Relaxed structures: Al0.375Ga0.625P/AlAs0.625P0.375 on AlP(110)

Each layer is strained to the substrate's lattice, and an alloy is one quasirandom cell.

Bulk AlAs0.625P0.375, strained in its (110) plane (AlAs0.625P0.375), relaxed in r2SCAN+rVV10:
{"group": "Pm", "cell": {"a": 7.726, "b": 8.022, "c": 10.926, "beta": 90.0}, "sites": [["Al", "1a", 0.0004, 0, 0.0069], ["Al", "1a", 0.0061, 0, 0.5004], ["Al", "1a", 0.4941, 0, 0.4938], ["Al", "1a", 0.4996, 0, 0.0052], ["Al", "1b", 0.0003, 0.5, 0.4963], ["Al", "1b", 0.0063, 0.5, 0.0029], ["Al", "1b", 0.494, 0.5, 0.0011], ["Al", "1b", 0.4994, 0.5, 0.4898], ["Al", "2c", 0.2508, 0.2439, 0.7453], ["Al", "2c", 0.2556, 0.2497, 0.2454], ["Al", "2c", 0.7442, 0.244, 0.2495], ["Al", "2c", 0.7493, 0.2498, 0.7494], ["As", "1a", 0.7477, 0, 0.6241], ["As", "1b", 0.2524, 0.5, 0.6248], ["As", "1b", 0.7475, 0.5, 0.6242], ["As", "1b", 0.7486, 0.5, 0.1289], ["As", "2c", 0.0018, 0.2481, 0.374], ["As", "2c", 0.002, 0.2482, 0.8788], ["As", "2c", 0.498, 0.2482, 0.8788], ["P", "1a", 0.2516, 0, 0.1288], ["P", "1a", 0.2525, 0, 0.6241], ["P", "1a", 0.7483, 0, 0.1285], ["P", "1b", 0.2517, 0.5, 0.129], ["P", "2c", 0.498, 0.2482, 0.3744]]}

A superlattice of the two layers (44 Al, 20 As, 20 Ga and 44 P atoms), relaxed in r2SCAN:
128
Lattice="7.7259 0 0 0 10.926 0 0 0 31.4269" pbc="T T T"
P 5.788 4.103 0.945
Al 3.865 5.474 0.927
P 1.939 9.542 0.945
P 1.939 4.104 0.958
Al 7.725 5.444 0.988
P 5.788 9.541 0.95
Ga 3.867 10.896 1.002
Al 7.723 10.888 0.982
P 0 1.36 2.88
P 3.86 1.359 2.896
Al 1.934 2.724 2.879
Ga 5.787 2.717 2.87
P 0.001 6.824 2.895
P 3.863 6.82 2.869
Ga 1.935 8.183 2.877
Ga 5.791 8.178 2.878
P 1.933 4.091 4.803
P 5.796 4.09 4.795
Al 0.002 5.456 4.812
Ga 3.866 5.455 4.796
P 1.932 9.557 4.797
P 5.795 9.552 4.798
Ga 3.867 10.914 4.811
Ga 7.723 10.917 4.804
P 3.862 1.355 6.732
P 7.725 1.357 6.729
Al 1.932 2.721 6.725
Ga 5.79 2.718 6.72
P 3.864 6.822 6.723
P 7.724 6.826 6.731
Ga 1.934 8.188 6.719
Ga 5.791 8.189 6.724
P 1.931 4.092 8.649
P 5.794 4.092 8.646
P 1.933 9.553 8.647
Al 3.863 5.454 8.653
Al 7.725 5.457 8.652
P 5.794 9.549 8.655
Ga 3.867 10.911 8.654
Al 7.723 10.914 8.653
P 0 1.36 10.577
P 3.861 1.357 10.573
Al 1.932 2.725 10.575
Ga 5.79 2.72 10.572
P -0.001 6.823 10.577
P 3.863 6.819 10.586
Ga 1.934 8.187 10.573
Ga 5.792 8.184 10.583
P 1.932 4.093 12.499
P 5.797 4.093 12.493
Al -0.001 5.457 12.5
Ga 3.87 5.453 12.517
P 1.931 9.559 12.489
P 5.795 9.554 12.504
Ga 3.867 10.909 12.489
Ga 7.721 10.914 12.499
P 3.868 1.35 14.408
P 7.718 1.351 14.425
Al 1.934 2.699 14.401
Ga 5.789 2.708 14.398
P 3.869 6.836 14.438
P 7.718 6.838 14.411
Ga 1.932 8.175 14.394
Ga 5.793 8.2 14.435
Al 3.91 0.013 16.343
Al 7.677 0.004 16.363
As 1.942 4.099 16.39
As 5.786 4.101 16.407
Al 0.001 5.523 16.359
Al 3.864 5.56 16.423
As 1.937 9.547 16.404
P 5.787 9.54 16.393
As 3.879 1.327 18.391
As 7.71 1.328 18.408
Al 1.934 2.742 18.401
P 3.88 6.846 18.422
As 7.71 6.847 18.394
Al 1.974 8.212 18.449
Al 5.753 8.261 18.398
Al 5.791 2.788 18.458
As 1.95 4.116 20.401
P 5.775 4.117 20.409
Al 3.909 5.54 20.408
Al 7.68 5.468 20.391
P 1.945 9.53 20.406
P 5.782 9.527 20.403
Al 3.866 10.878 20.391
Al 7.723 10.856 20.399
As 3.878 1.331 22.386
As 7.711 1.331 22.388
Al 1.937 2.745 22.404
Al 5.789 2.79 22.362
P 3.878 6.843 22.395
As 7.712 6.845 22.386
Al 1.976 8.208 22.362
Al 5.752 8.251 22.403
As 1.95 4.111 24.412
As 5.776 4.106 24.416
Al 7.723 5.51 24.409
Al 3.867 5.58 24.409
As 1.942 9.526 24.415
P 5.781 9.526 24.406
Al 3.909 10.922 24.409
Al 7.678 10.903 24.408
As 3.879 1.331 26.432
As 7.71 1.331 26.428
Al 1.937 2.742 26.419
P 3.879 6.847 26.419
As 7.711 6.849 26.428
Al 5.751 8.255 26.411
Al 5.789 2.79 26.471
Al 1.976 8.21 26.469
As 1.95 4.115 28.42
P 5.775 4.116 28.428
Al 3.906 5.542 28.403
Al 7.682 5.469 28.419
P 1.945 9.528 28.432
P 5.782 9.527 28.414
Al 3.865 10.882 28.429
Al 7.724 10.861 28.419
As 3.871 1.345 30.421
As 7.716 1.341 30.405
Al 1.932 2.769 30.442
Al 5.792 2.803 30.399
P 3.871 6.829 30.396
As 7.719 6.834 30.424
Al 1.977 8.222 30.404
Al 5.751 8.236 30.405
